Relaxed point defects in CuGa2SbTe2 (I-4m2)

Each is one defect in a periodic cell, named by the atoms that it adds and removes. Nearby atoms may have rearranged, and its site needn't be the most stable one. Unless it was free, the lattice is the bulk crystal's, which may come from another functional.

One Te vacancy (Cu9Ga18Sb9Te17, charge -2), relaxed in r2SCAN:
53
Lattice="-6.4342 -6.4342 -9.086 -6.4342 6.4342 -9.086 6.4342 -6.4342 -9.086" pbc="T T T"
Ga -4.246 -8.564 -24.158
Sb -6.434 -4.29 -22.693
Ga -6.433 -6.429 -21.152
Ga -6.435 -2.15 -21.157
Te -4.297 -6.497 -19.565
Te -8.574 -2.071 -19.57
Te -4.295 -2.073 -19.571
Cu -3.892 -4.283 -18.487
Cu 0.001 -12.855 -18.164
Cu 0.001 -8.591 -18.165
Cu -8.525 0.017 -18.06
Cu -4.345 0.014 -18.062
Te -2.135 -8.574 -16.724
Te -2.125 -4.288 -16.698
Te -10.731 -0.007 -16.723
Te -2.137 -0.004 -16.725
Te -6.435 -0.147 -16.591
Ga -6.424 -5.736 -15.652
Ga -6.447 -2.829 -15.624
Ga -2.186 -6.451 -15.074
Ga -2.192 -2.126 -15.075
Ga -10.692 2.142 -15.119
Ga -2.176 2.144 -15.119
Sb -4.415 -6.366 -13.704
Sb -8.457 -2.214 -13.693
Sb -4.42 -2.206 -13.703
Sb 0.005 -6.423 -13.58
Sb -0.003 -2.154 -13.579
Sb -8.541 2.139 -13.602
Sb -4.327 2.145 -13.602
Ga -4.303 -8.504 -12.156
Ga -4.301 -0.071 -12.151
Ga -4.219 -4.287 -12.091
Ga 4.221 -4.301 -12.09
Ga -8.569 -0.076 -12.149
Ga 0.002 -4.29 -12.01
Te -6.433 -4.288 -10.511
Te -2.137 -0.061 -10.48
Te -6.434 -0.005 -10.501
Te -6.434 4.303 -10.505
Te -2.123 -4.284 -10.413
Te 2.125 -4.285 -10.412
Cu -2.543 2.151 -9.403
Cu -6.433 2.147 -9.089
Cu -2.085 -2.156 -8.973
Cu 2.091 -2.158 -8.972
Te -4.295 -2.143 -7.641
Te -4.308 2.145 -7.612
Te 0.002 -2.001 -7.5
Ga 0 -4.294 -6.168
Ga -4.241 -0.022 -5.992
Sb -2.01 0.061 -4.626
Ga -2.128 -2.076 -3.072

One Sb vacancy (Cu9Ga18Sb8Te18, charge -3), relaxed in r2SCAN:
53
Lattice="-6.4342 -6.4342 -9.086 -6.4342 6.4342 -9.086 6.4342 -6.4342 -9.086" pbc="T T T"
Ga -4.959 -4.337 -24.024
Ga -7.881 -4.236 -23.998
Ga -6.4 -5.662 -21.572
Ga -6.48 -2.923 -21.582
Ga -2.142 -6.385 -21.169
Ga -2.152 -2.194 -21.171
Te -4.27 -6.395 -19.628
Te -8.6 -2.185 -19.631
Te -4.286 -2.181 -19.645
Cu -4.282 -8.557 -18.234
Cu -4.226 -4.282 -18.172
Cu 0.006 -8.545 -18.127
Cu -0.002 -4.286 -18.13
Cu -0.007 -0.022 -18.122
Te -6.435 -4.294 -16.795
Te -6.429 -0.006 -16.786
Te -2.148 -8.605 -16.712
Te -2.123 -4.278 -16.678
Te -10.714 0.025 -16.716
Te -2.142 0.066 -16.682
Ga -6.432 -6.427 -15.16
Ga -6.437 -2.162 -15.161
Ga -2.044 -6.461 -15.114
Ga 2.047 -6.477 -15.111
Ga -2.048 -2.099 -15.11
Ga 2.042 -2.117 -15.112
Sb -8.73 2.143 -13.691
Sb -4.134 2.143 -13.689
Sb -4.274 -6.463 -13.632
Sb -8.595 -2.123 -13.631
Sb -4.28 -2.129 -13.632
Sb 0 -6.679 -13.453
Sb -0.002 -1.896 -13.449
Ga 0.002 -4.29 -12.297
Ga -8.57 -4.289 -12.112
Ga -4.299 -4.296 -12.113
Ga -4.284 0.044 -12.087
Ga -4.298 4.233 -12.08
Te -2.153 0.035 -10.555
Te -6.434 -4.284 -10.479
Te -2.135 -4.289 -10.544
Te 2.137 -4.29 -10.541
Te -6.429 0.021 -10.492
Te -6.443 4.283 -10.487
Cu -2.147 -6.461 -9.153
Cu 2.164 -6.464 -9.146
Cu -2.159 -2.122 -9.149
Cu -2.21 2.135 -9.084
Te -0.003 -2.146 -7.7
Te -4.29 -2.203 -7.606
Te -4.313 2.138 -7.592
Ga 0.004 -4.295 -6.08
Sb -2.157 -0.021 -4.546

One Sb vacancy (Cu9Ga18Sb8Te18, charge -1), relaxed in r2SCAN:
53
Lattice="-6.4342 -6.4342 -9.086 -6.4342 6.4342 -9.086 6.4342 -6.4342 -9.086" pbc="T T T"
Ga -6.431 -5.648 -21.226
Ga -6.438 -2.885 -21.186
Te -4.244 -6.345 -19.588
Te -8.63 -2.215 -19.57
Te -4.239 -2.211 -19.576
Cu -4.301 -8.55 -18.272
Cu -4.208 -4.286 -18.068
Cu 0.001 -4.289 -18.118
Te -2.15 -8.572 -16.801
Te -6.434 -4.291 -16.758
Te -10.716 -0.026 -16.807
Te -6.433 -0.015 -16.798
Te -2.151 -0.02 -16.804
Te -2.087 -4.295 -16.626
Ga 1.781 -10.75 -15.19
Ga -1.783 -10.74 -15.192
Ga -6.43 -6.436 -15.154
Ga -6.436 -2.147 -15.155
Ga -2.062 -6.497 -15.086
Ga 2.067 -6.498 -15.085
Ga -2.06 -2.098 -15.085
Ga 2.056 -2.1 -15.086
Sb -8.705 2.143 -13.734
Sb -4.163 2.142 -13.735
Sb -4.28 -6.464 -13.621
Sb -8.589 -2.118 -13.625
Sb -4.283 -2.123 -13.625
Sb 0.003 -6.752 -13.449
Sb -0.003 -1.826 -13.441
Ga 0.001 -4.29 -12.212
Ga -8.551 -4.288 -12.119
Ga -4.317 -4.292 -12.118
Ga -8.567 0.057 -12.11
Ga -4.3 0.053 -12.113
Ga -8.573 4.232 -12.111
Ga -4.295 4.228 -12.107
Te -6.434 -4.289 -10.488
Te -2.154 -4.283 -10.539
Te 2.155 -4.282 -10.539
Te -6.433 0.05 -10.519
Te -2.188 0.084 -10.506
Te -6.435 4.242 -10.524
Cu -2.13 -6.447 -9.18
Cu 2.135 -6.447 -9.177
Cu -2.136 -2.117 -9.182
Cu -6.433 -2.095 -9.112
Cu -6.434 6.383 -9.116
Cu -2.226 2.138 -8.983
Te -4.285 -2.143 -7.712
Te 0.001 -2.128 -7.714
Te -4.346 2.135 -7.539
Ga 0 -4.289 -6.129
Sb -2.148 -0.025 -4.537

One Sb vacancy (Cu9Ga18Sb8Te18, charge -4, atomic moments summing to 0.7 μB), relaxed in r2SCAN:
53
Lattice="-6.4342 -6.4342 -9.086 -6.4342 6.4342 -9.086 6.4342 -6.4342 -9.086" pbc="T T T"
Ga -7.91 -4.263 -23.896
Ga -4.945 -4.315 -23.911
Ga -6.452 -2.948 -21.659
Ga -6.416 -5.643 -21.641
Ga -2.125 -6.372 -21.149
Ga -2.127 -2.204 -21.147
Te -4.281 -6.39 -19.652
Te -8.584 -2.19 -19.659
Te -4.287 -2.177 -19.66
Cu -4.272 -8.545 -18.235
Cu -4.23 -4.281 -18.183
Cu 0.001 -8.569 -18.11
Cu -0.001 -4.284 -18.114
Cu -0.001 0.001 -18.107
Te -6.435 -4.294 -16.799
Te -6.431 -0.007 -16.799
Te -2.156 -8.631 -16.705
Te -2.135 -4.284 -16.67
Te -10.707 0.052 -16.708
Te -2.15 0.071 -16.691
Ga -6.433 -6.433 -15.168
Ga -6.436 -2.155 -15.169
Ga -2.053 -6.484 -15.128
Ga 2.057 -6.492 -15.128
Ga -2.058 -2.086 -15.126
Ga 2.055 -2.094 -15.128
Ga -6.436 2.138 -15.149
Sb -8.68 2.146 -13.673
Sb -4.191 2.14 -13.676
Sb -4.28 -6.475 -13.631
Sb -8.588 -2.107 -13.629
Sb -4.284 -2.113 -13.629
Sb 0.003 -6.683 -13.475
Sb -0.001 -1.893 -13.474
Ga 0.001 -4.29 -12.307
Ga -8.571 -4.288 -12.127
Ga -4.297 -4.295 -12.128
Ga -4.311 0.057 -12.064
Ga -4.311 4.223 -12.063
Te -2.135 -4.292 -10.554
Te 2.136 -4.287 -10.552
Te -2.152 0.034 -10.574
Te -6.434 -4.283 -10.49
Te -6.435 0.007 -10.454
Te -6.435 4.297 -10.454
Cu -2.159 -6.476 -9.156
Cu 2.173 -6.468 -9.146
Cu -2.169 -2.116 -9.149
Cu -2.205 2.136 -9.098
Te -0.002 -2.146 -7.711
Te -4.284 -2.211 -7.612
Te -4.3 2.142 -7.585
Sb -2.153 -0.035 -4.543

One Cu vacancy (Cu8Ga18Sb9Te18, charge -1), relaxed in r2SCAN:
53
Lattice="-6.4342 -6.4342 -9.086 -6.4342 6.4342 -9.086 6.4342 -6.4342 -9.086" pbc="T T T"
Sb -6.433 -4.293 -22.727
Ga -6.434 -2.155 -21.183
Te -4.286 -6.433 -19.583
Te -8.583 -2.136 -19.584
Te -4.286 -2.136 -19.583
Cu -4.28 -8.586 -18.173
Cu -4.284 -4.285 -18.172
Cu -8.612 -0.002 -18.132
Cu -4.255 -0.002 -18.128
Te -2.129 -8.593 -16.77
Te -6.433 -4.293 -16.76
Te -2.133 -4.288 -16.769
Te -10.771 -0.004 -16.775
Te -6.433 -0.002 -16.772
Te -2.094 -0.012 -16.774
Ga -2.145 -6.442 -15.174
Ga -10.707 -2.113 -15.176
Ga -6.432 -2.14 -15.158
Ga -2.156 -2.118 -15.175
Ga -10.707 2.106 -15.178
Ga -6.433 2.133 -15.157
Ga -2.158 2.102 -15.18
Sb -4.281 -6.437 -13.623
Sb 0.003 -6.438 -13.634
Sb -8.576 -2.152 -13.621
Sb -4.288 -2.153 -13.622
Sb 0.003 -2.148 -13.638
Sb -4.288 2.15 -13.622
Sb -8.578 2.152 -13.621
Ga -8.535 -4.288 -12.072
Ga -4.321 -4.288 -12.073
Ga 0.006 -4.29 -12.096
Ga -8.568 -0.001 -12.098
Ga -4.295 -0.003 -12.098
Ga 0.003 -0.003 -12.103
Ga -8.54 4.285 -12.069
Ga -4.329 4.284 -12.071
Te -6.426 -4.384 -10.478
Te -2.143 -4.296 -10.497
Te 2.154 -4.298 -10.497
Te -6.432 0.006 -10.489
Te -2.143 0.002 -10.498
Te -6.435 4.397 -10.471
Cu -6.429 -2.191 -9.149
Cu -2.145 -2.15 -9.087
Cu -2.148 2.149 -9.086
Cu -6.434 2.2 -9.142
Te -4.296 -2.155 -7.684
Te 0.004 -2.149 -7.676
Te -4.299 2.15 -7.682
Ga -4.283 -0.004 -6.088
Ga 0.003 -0.005 -6.064
Sb -2.148 -0.002 -4.536

One Ga vacancy (Cu9Ga17Sb9Te18, charge -3), relaxed in r2SCAN:
53
Lattice="-6.4342 -6.4342 -9.086 -6.4342 6.4342 -9.086 6.4342 -6.4342 -9.086" pbc="T T T"
Ga -8.437 -4.314 -24.147
Ga -4.426 -4.317 -24.145
Sb -6.431 -4.721 -22.477
Ga -6.432 -2.318 -21.339
Ga -2.152 -6.435 -21.092
Te -4.288 -6.431 -19.673
Te -8.572 -2.167 -19.633
Te -4.295 -2.162 -19.633
Cu -4.252 -8.532 -18.222
Cu -4.244 -4.335 -18.221
Cu -0.006 -8.583 -18.13
Cu 0 -4.281 -18.126
Cu -0.001 0.001 -18.139
Te -6.434 -4.303 -16.831
Te -6.436 -0.005 -16.8
Te -2.153 -8.617 -16.713
Te -2.148 -4.248 -16.707
Te -10.7 -0.005 -16.747
Te -2.171 -0.002 -16.747
Ga -2.107 -6.436 -15.159
Ga 2.104 -6.434 -15.158
Ga -6.44 -2.176 -15.189
Ga -2.006 -2.121 -15.052
Ga 1.993 -2.124 -15.053
Sb -8.593 -2.103 -13.651
Sb -4.287 -2.109 -13.651
Sb -8.585 2.103 -13.651
Sb -4.278 2.097 -13.65
Sb -4.292 -6.438 -13.641
Sb -0.002 -6.429 -13.563
Sb -0.007 -1.695 -13.375
Ga -0.007 -4.108 -12.25
Ga -8.579 -4.256 -12.121
Ga -4.297 -4.262 -12.122
Ga -8.574 4.256 -12.123
Ga -4.293 4.251 -12.123
Ga -4.285 -0.008 -12.004
Te -2.148 -0.008 -10.585
Te -6.438 -4.286 -10.495
Te -2.144 -4.271 -10.543
Te 2.135 -4.267 -10.544
Te -6.436 0.006 -10.458
Te -6.434 4.292 -10.496
Cu -2.147 -6.438 -9.15
Cu 2.144 -6.435 -9.15
Cu -2.196 -2.104 -9.13
Cu -2.187 2.092 -9.139
Te -0.004 -2.14 -7.743
Te -4.294 -2.185 -7.622
Te -4.285 2.184 -7.625
Ga 0.003 -4.27 -6.102
Ga -0.002 -0.005 -6.117
Sb -2.145 0.001 -4.555

One interstitial Te atom (Cu9Ga18Sb9Te19, charge -2), loosely relaxed in r2SCAN:
55
Lattice="-6.4342 -6.4342 -9.086 -6.4342 6.4342 -9.086 6.4342 -6.4342 -9.086" pbc="T T T"
Sb -6.462 -4.217 -22.835
Ga -6.411 -6.412 -21.377
Te -8.579 -2.175 -19.754
Te -4.263 -6.358 -19.724
Te -4.241 -2.136 -19.709
Cu -4.145 -8.439 -18.258
Cu -4.294 -4.252 -18.249
Cu -0.011 -0.109 -18.16
Cu -4.117 -0.126 -18.144
Cu -8.494 -0.327 -18.038
Te -6.466 -4.213 -16.88
Te -2.055 -8.539 -16.812
Te -2.159 -4.298 -16.799
Te -6.257 -0.301 -16.78
Te -10.711 -0.053 -16.804
Te -2.069 -0.147 -16.642
Ga -2.062 -6.436 -15.179
Ga -6.461 -6.249 -15.24
Ga 2.07 -2.158 -15.167
Ga -6.419 -2.234 -15.132
Ga -2.149 -2.312 -15.011
Sb -4.498 2.157 -13.934
Sb -4.343 -6.485 -13.797
Sb -8.59 2.188 -13.796
Sb -8.609 -2.144 -13.674
Sb 0.074 -6.197 -13.619
Sb -4.368 -2.216 -13.582
Sb 0.029 -2.314 -13.521
Ga 0.035 -8.463 -12.261
Ga -4.338 0.092 -12.287
Ga -4.828 -4.369 -12.192
Ga -8.564 0.066 -12.225
Ga 4.215 -4.261 -12.112
Te -2.398 -5.036 -11.984
Ga 0.027 -4.173 -11.519
Te -2.161 0.091 -10.709
Te -6.438 0.04 -10.603
Te -6.423 4.27 -10.602
Te -6.663 -4.335 -10.388
Te 2.338 -4.302 -10.303
Cu -6.389 -2.094 -9.183
Cu -2.177 2.174 -9.209
Te -1.566 -4.226 -9.131
Cu -2.058 -1.763 -9.051
Cu -6.447 2.152 -9.135
Te -4.258 -2.042 -7.776
Te 0.174 -1.772 -7.769
Te -4.283 2.167 -7.746
Ga -0.35 -4.242 -6.662
Ga -4.322 -4.243 -6.207
Ga 4.224 -4.286 -6.146
Ga -4.316 0.015 -6.126
Sb -2.143 0.069 -4.612
Ga 2.123 -2.226 -3.188
Ga -2.112 -2.13 -3.135

One interstitial Sb atom (Cu9Ga18Sb10Te18, charge +1), loosely relaxed in r2SCAN:
55
Lattice="-6.4342 -6.4342 -9.086 -6.4342 6.4342 -9.086 6.4342 -6.4342 -9.086" pbc="T T T"
Sb -6.407 -4.36 -22.752
Te -4.261 -6.42 -19.561
Te -8.667 -2.139 -19.573
Te -5.484 -2.144 -19.18
Sb -2.798 -2.142 -19.025
Cu -4.259 -8.58 -18.146
Cu -8.562 -4.3 -18.145
Cu -4.255 -4.246 -18.138
Cu -8.556 0.017 -18.142
Cu -4.25 -0.047 -18.137
Te -2.111 -8.582 -16.748
Te -2.085 -4.358 -16.709
Te -6.42 -4.35 -16.695
Te -10.685 -0.006 -16.734
Te -6.418 0.064 -16.687
Te -2.078 0.054 -16.709
Ga -2.134 -10.701 -15.137
Ga -6.395 -6.455 -15.132
Ga -2.132 -6.465 -15.13
Ga -2.118 -2.154 -15.133
Ga -10.69 -2.148 -15.133
Ga -6.404 -2.146 -15.137
Sb 0.029 -6.371 -13.661
Sb -4.26 -6.431 -13.617
Sb -8.55 -2.143 -13.601
Sb -4.26 -2.147 -13.607
Sb 0.032 -2.148 -13.603
Sb -8.54 2.104 -13.647
Sb -4.257 2.141 -13.614
Ga -0.312 -8.583 -12.363
Ga -4.209 -8.578 -12.153
Ga -8.537 -4.285 -12.063
Ga -4.253 -4.295 -12.078
Ga -8.538 -0.002 -12.063
Ga -4.252 0.001 -12.079
Ga 0.012 -0.013 -12.052
Ga 0.014 -4.283 -12.05
Te -6.395 -4.285 -10.48
Te -2.124 -4.284 -10.466
Te 2.176 -4.302 -10.474
Te -6.395 -0.004 -10.481
Te -2.125 0.003 -10.466
Te -6.201 4.287 -10.507
Cu -6.369 -6.426 -9.086
Cu -6.406 -2.147 -9.072
Cu -2.107 -2.142 -9.061
Cu -6.374 2.13 -9.083
Te -4.26 -2.148 -7.68
Te 0.031 -2.145 -7.654
Te -4.255 2.147 -7.65
Ga -4.247 -4.28 -6.089
Ga -4.251 -0.016 -6.092
Ga 0.041 -4.265 -6.041
Sb -2.107 0.051 -4.569
Ga -1.856 -2.135 -3.219

One interstitial Sb atom (Cu9Ga18Sb10Te18, charge +3), relaxed in r2SCAN:
55
Lattice="-6.4342 -6.4342 -9.086 -6.4342 6.4342 -9.086 6.4342 -6.4342 -9.086" pbc="T T T"
Cu -6.433 -6.425 -27.215
Sb -6.44 -4.294 -22.735
Ga -2.119 -10.73 -21.109
Te -4.226 -6.575 -19.555
Te -8.639 -2 -19.564
Sb -6.416 -4.286 -19.464
Te -4.261 -2.025 -19.544
Cu 0.002 -8.586 -18.13
Cu -4.272 -4.324 -18.075
Cu -8.588 -4.246 -18.099
Cu -8.59 0.071 -18.055
Cu -4.284 0.058 -18.048
Te -2.117 -8.592 -16.717
Te -2.123 -4.303 -16.743
Te -10.748 0.005 -16.719
Te -6.439 0.025 -16.7
Te -2.124 -0.008 -16.719
Te -6.43 -4.29 -16.461
Ga -2.192 -6.45 -15.153
Ga -2.192 -2.154 -15.155
Ga -10.683 -2.138 -15.155
Ga -10.687 2.146 -15.139
Ga -6.444 2.143 -15.089
Ga -2.198 2.132 -15.14
Ga -6.432 -1.992 -15.004
Sb -0.002 -6.305 -13.702
Sb -0.001 -2.275 -13.698
Sb -4.275 -6.425 -13.551
Sb -8.6 -2.152 -13.553
Sb -8.583 2.136 -13.577
Sb -4.302 2.152 -13.58
Sb -4.266 -2.138 -13.545
Ga -0.026 -8.418 -12.204
Ga 0.011 -0.168 -12.192
Ga -8.495 0.002 -12.063
Ga -4.339 0.021 -12.064
Ga -8.524 4.268 -12.066
Ga -4.373 4.287 -12.066
Ga -4.314 -4.284 -12.022
Ga -0.001 -4.293 -12.003
Te -2.15 -4.278 -10.452
Te 2.149 -4.295 -10.451
Te -2.175 -0.106 -10.452
Te -6.434 -4.287 -10.43
Te -6.417 -0.013 -10.434
Te -6.449 4.308 -10.433
Cu -6.429 2.146 -9.088
Cu -2.15 -2.2 -8.964
Cu 2.158 -2.218 -8.96
Te -4.298 2.154 -7.664
Te 0.003 -2.171 -7.615
Te -4.308 -2.146 -7.634
Ga -4.249 0.003 -6.075
Ga -0.008 -0.155 -5.918
Sb -2.175 -0.005 -4.461

One interstitial Sb atom (Cu9Ga18Sb10Te18, charge -1), relaxed in r2SCAN:
55
Lattice="-6.4342 -6.4342 -9.086 -6.4342 6.4342 -9.086 6.4342 -6.4342 -9.086" pbc="T T T"
Sb -6.497 -4.272 -22.823
Ga -6.447 -6.399 -21.24
Te -8.575 -2.166 -19.74
Te -4.292 -6.4 -19.648
Te -3.185 -2.153 -19.086
Ga -5.92 -2.17 -19.014
Cu -4.302 -4.279 -18.17
Cu -4.287 -0.019 -18.181
Te -2.17 -8.583 -16.862
Te -6.48 -4.322 -16.854
Te -10.724 -0.041 -16.894
Te -6.473 0.004 -16.869
Te -2.113 -4.386 -16.704
Te -2.099 0.091 -16.708
Ga -6.441 -2.155 -15.262
Ga -2.264 -6.522 -15.173
Ga -2.138 -2.145 -15.196
Sb -0.062 -6.437 -13.756
Sb -8.637 2.109 -13.775
Sb -4.382 -6.515 -13.662
Sb -8.591 -2.152 -13.717
Sb -4.309 -2.15 -13.7
Sb 0.014 -2.138 -13.673
Sb -4.382 2.201 -13.676
Sb 1.268 -8.561 -12.521
Ga -4.298 -4.326 -12.201
Ga -0.005 -4.319 -12.166
Ga -8.585 0.01 -12.188
Ga -4.302 0.022 -12.199
Ga -4.275 4.272 -12.049
Te -6.448 -4.299 -10.59
Te -2.163 -4.299 -10.582
Te 2.146 -4.324 -10.567
Te -6.45 0.004 -10.584
Te -2.172 -0.006 -10.574
Te -6.382 4.283 -10.587
Cu -2.183 -6.485 -9.235
Cu -2.171 -2.156 -9.169
Cu -6.44 -2.149 -9.182
Cu 2.108 -2.149 -9.176
Cu -6.463 2.134 -9.153
Cu -2.19 2.168 -9.214
Te -4.299 2.173 -7.805
Te -4.313 -2.156 -7.748
Te -0.027 -2.152 -7.748
Ga -4.384 -4.374 -6.209
Ga -0.043 -4.333 -6.166
Ga -4.381 0.062 -6.217
Ga -4.304 4.285 -6.173
Ga 4.18 -4.212 -6.091
Ga -0.044 0.02 -6.147
Sb -2.206 0.011 -4.687
Ga -1.989 -2.155 -3.254
Ga -2.149 2.117 -3.107
Cu -0.018 -0.002 -0.076

One interstitial Sb atom (Cu9Ga18Sb10Te18, charge -3), relaxed in r2SCAN:
55
Lattice="-6.4342 -6.4342 -9.086 -6.4342 6.4342 -9.086 6.4342 -6.4342 -9.086" pbc="T T T"
Sb -6.463 -4.375 -22.725
Ga -10.53 -2.222 -21.167
Ga -2.152 -6.135 -21.088
Ga -2.543 -1.754 -20.225
Te -4.384 -6.489 -19.538
Te -8.542 -2.17 -19.53
Te -5.074 -2.147 -19.278
Te -2.002 -3.769 -18.381
Cu -4.633 -4.385 -18.146
Cu -12.767 0.018 -18.139
Cu -8.547 -0.009 -18.111
Cu -4.326 0.009 -18.093
Te -2.137 -8.734 -16.786
Te -2.111 -0.198 -16.811
Te -10.671 0.075 -16.662
Te -6.694 -4.303 -16.617
Te -6.464 0.112 -16.594
Sb -3.153 -4.46 -15.951
Ga -1.994 -6.614 -15.198
Ga -2.152 1.941 -15.222
Ga -2.134 -2.226 -15.057
Ga -10.642 -2.07 -15.069
Ga -6.457 -2.097 -15.061
Ga -6.412 -6.444 -15.037
Ga -10.613 2.197 -15.003
Ga -6.556 2.215 -14.95
Sb 0.103 -6.471 -13.691
Sb -4.161 -6.571 -13.626
Sb 0.036 -2.173 -13.597
Sb -4.26 2.087 -13.624
Sb -4.286 -2.131 -13.528
Sb -8.556 -1.992 -13.469
Sb -8.618 2.638 -13.321
Ga -0.177 -8.599 -12.21
Ga -4.272 -4.387 -12.12
Ga 0.007 -4.358 -12.101
Ga -0.042 -0.057 -12.049
Ga -4.289 -0.026 -12.045
Te -6.151 4.499 -10.696
Te 2.168 -4.365 -10.534
Te -6.433 -4.319 -10.531
Te -2.12 -4.321 -10.483
Te -6.354 -0.018 -10.461
Te -2.162 -0.04 -10.444
Cu -5.938 2.288 -9.465
Cu -6.425 -2.193 -9.105
Cu 2.126 -2.236 -9.085
Cu -2.288 2.11 -9.082
Cu -2.133 -2.194 -9.024
Te -4.304 -2.164 -7.643
Te 0.012 -2.169 -7.607
Te -4.329 2.217 -7.573
Ga -4.117 0.011 -6.058
Sb -2.087 -0.278 -4.432
Ga -2.128 2.066 -3.159

One interstitial Sb atom (Cu9Ga18Sb10Te18, charge +2, atomic moments summing to 0.6 μB), loosely relaxed in r2SCAN:
55
Lattice="-6.4342 -6.4342 -9.086 -6.4342 6.4342 -9.086 6.4342 -6.4342 -9.086" pbc="T T T"
Cu -6.435 -6.418 -27.2
Sb -6.437 -4.292 -22.718
Ga -2.117 -10.726 -21.127
Te -4.165 -6.554 -19.563
Te -8.699 -2.021 -19.571
Te -4.179 -2.03 -19.567
Sb -6.433 -4.286 -19.435
Cu 0.001 -8.596 -18.115
Cu -4.234 -4.303 -18.109
Cu -4.271 0.047 -18.08
Cu -8.601 0.053 -18.082
Te -2.127 -8.6 -16.706
Te -2.113 -4.291 -16.723
Te -10.741 0.016 -16.704
Te -6.436 0.028 -16.739
Te -2.131 0.013 -16.706
Te -6.434 -4.291 -16.499
Ga -2.173 -6.452 -15.14
Ga -10.698 -2.132 -15.136
Ga -2.171 -2.135 -15.136
Ga -10.68 2.145 -15.108
Ga -6.436 2.142 -15.114
Ga -2.193 2.14 -15.109
Ga -6.432 -2 -15.048
Sb -0.001 -6.361 -13.651
Sb -4.284 -6.43 -13.575
Sb 0 -2.212 -13.642
Sb -8.584 -2.149 -13.574
Sb -4.282 -2.144 -13.571
Sb -8.556 2.141 -13.569
Sb -4.316 2.146 -13.568
Ga -0.008 -8.472 -12.117
Ga 0.003 -0.105 -12.1
Ga -8.479 -0.009 -12.064
Ga -4.385 -0.003 -12.062
Ga -8.485 4.291 -12.064
Ga -4.391 4.298 -12.066
Ga -4.317 -4.289 -12.041
Ga 0 -4.291 -12.022
Te -2.155 -4.284 -10.463
Te 2.155 -4.291 -10.462
Te -2.264 -0.109 -10.472
Te -6.435 -4.288 -10.435
Te -6.432 -0.023 -10.424
Te -6.438 4.317 -10.425
Cu -6.434 2.145 -9.09
Cu -2.164 -2.194 -8.992
Cu 2.167 -2.201 -8.992
Cu -2.201 2.157 -9.028
Te 0.001 -2.176 -7.652
Te -4.304 -2.163 -7.621
Te -4.321 2.146 -7.637
Ga -4.262 -0.014 -6.054
Ga -0.002 -0.15 -5.96
Sb -2.152 -0.002 -4.486

Te in place of one Cu atom (Cu8Ga18Sb9Te19, charge +3), loosely relaxed in r2SCAN:
54
Lattice="-6.4342 -6.4342 -9.086 -6.4342 6.4342 -9.086 6.4342 -6.4342 -9.086" pbc="T T T"
Sb -6.434 -4.355 -22.778
Ga -2.173 -6.435 -21.146
Te -4.308 -6.436 -19.575
Te -8.505 -2.199 -19.597
Te -4.357 -2.2 -19.601
Cu -4.311 -4.316 -18.169
Te 0 -12.811 -18.146
Cu 0.001 -8.519 -18.061
Cu 0.002 -4.35 -18.032
Te -2.188 -8.573 -16.758
Te -6.433 -4.31 -16.762
Te -2.194 -4.31 -16.747
Te -6.434 -0.004 -16.663
Te -10.207 -0.016 -16.648
Te -2.661 -0.013 -16.647
Ga -2.185 -10.681 -15.142
Ga 2.141 -6.453 -15.144
Ga -2.141 -6.447 -15.145
Ga -6.434 -2.215 -15.147
Ga -2.182 -2.199 -15.14
Sb 0 -2.097 -13.689
Sb -4.3 -6.441 -13.631
Sb -0.001 -6.439 -13.636
Sb -8.56 -2.137 -13.601
Sb -4.308 -2.135 -13.602
Sb -8.557 2.138 -13.594
Sb -4.309 2.141 -13.591
Ga 0.002 -8.623 -12.183
Ga 0 -4.259 -12.177
Ga -4.16 -8.57 -12.117
Ga 4.165 -8.57 -12.123
Ga -4.149 -4.298 -12.145
Ga 4.143 -4.299 -12.142
Ga -4.261 -0.001 -12.061
Ga 0.001 -0.008 -12.088
Te -6.438 -3.992 -10.664
Te -6.433 4.039 -10.587
Te -2.078 -4.241 -10.515
Te 2.074 -4.242 -10.51
Te -6.434 0.015 -10.467
Te -2.125 -0.001 -10.491
Cu -1.904 -6.437 -9.281
Cu 1.905 -6.442 -9.281
Cu -2.124 -2.127 -9.085
Cu 2.125 -2.126 -9.083
Cu -2.123 2.118 -9.083
Te -4.245 -2.145 -7.672
Te 0 -2.142 -7.679
Te -4.237 2.12 -7.66
Ga -4.247 -4.252 -6.054
Ga 0.002 -4.233 -6.054
Ga 0.002 -0.01 -6.087
Ga -4.252 4.232 -6.053
Sb -2.132 -0.006 -4.547

Te in place of one Cu atom (Cu8Ga18Sb9Te19, charge +1), relaxed in r2SCAN:
54
Lattice="-6.4342 -6.4342 -9.086 -6.4342 6.4342 -9.086 6.4342 -6.4342 -9.086" pbc="T T T"
Te -6.415 -5.861 -26.345
Sb -6.437 -4.356 -22.824
Ga -2.152 -6.446 -21.175
Te -8.535 -2.243 -19.663
Te -4.332 -2.247 -19.663
Te -4.315 -6.461 -19.608
Cu -4.314 -4.338 -18.177
Cu -0.001 -8.45 -18.128
Te -2.175 -8.567 -16.789
Te -6.435 -4.343 -16.752
Te -2.162 -4.304 -16.806
Te -6.429 -0.074 -16.666
Te -2.816 0.019 -16.66
Te -10.025 0.02 -16.644
Ga -2.156 -6.431 -15.184
Ga -10.613 -2.187 -15.194
Ga -2.255 -2.186 -15.196
Ga -6.435 -2.26 -15.102
Ga -6.438 2.138 -15.122
Sb -0.001 -2.055 -13.81
Sb 0.001 -6.453 -13.683
Sb -4.285 -6.505 -13.625
Sb -8.559 2.155 -13.577
Sb -4.314 2.152 -13.582
Sb -8.55 -2.216 -13.54
Sb -4.318 -2.214 -13.544
Ga -0.001 -4.225 -12.289
Ga 0.001 -8.645 -12.212
Ga -4.218 -4.396 -12.08
Ga 4.216 -4.398 -12.073
Ga -4.285 -0.011 -12.09
Ga -0.002 -0.014 -12.131
Ga -4.334 4.249 -12.051
Ga -8.532 4.248 -12.049
Te -2.048 -4.243 -10.572
Te 2.044 -4.249 -10.567
Te -6.433 -4.14 -10.459
Te -2.123 -0.023 -10.523
Te -6.435 0.06 -10.497
Te -6.435 4.377 -10.479
Cu -1.806 -6.472 -9.417
Cu 1.817 -6.479 -9.411
Cu 2.115 -2.151 -9.095
Cu -2.121 -2.147 -9.095
Cu -2.121 2.1 -9.092
Cu -6.435 2.219 -9.111
Te -0.003 -2.179 -7.664
Te -4.262 -2.132 -7.701
Te -4.273 2.132 -7.718
Ga 4.216 -4.251 -6.079
Ga -4.223 -4.249 -6.075
Ga -4.275 0.004 -6.096
Ga 0 -0.036 -6.059
Sb -2.147 -0.07 -4.537
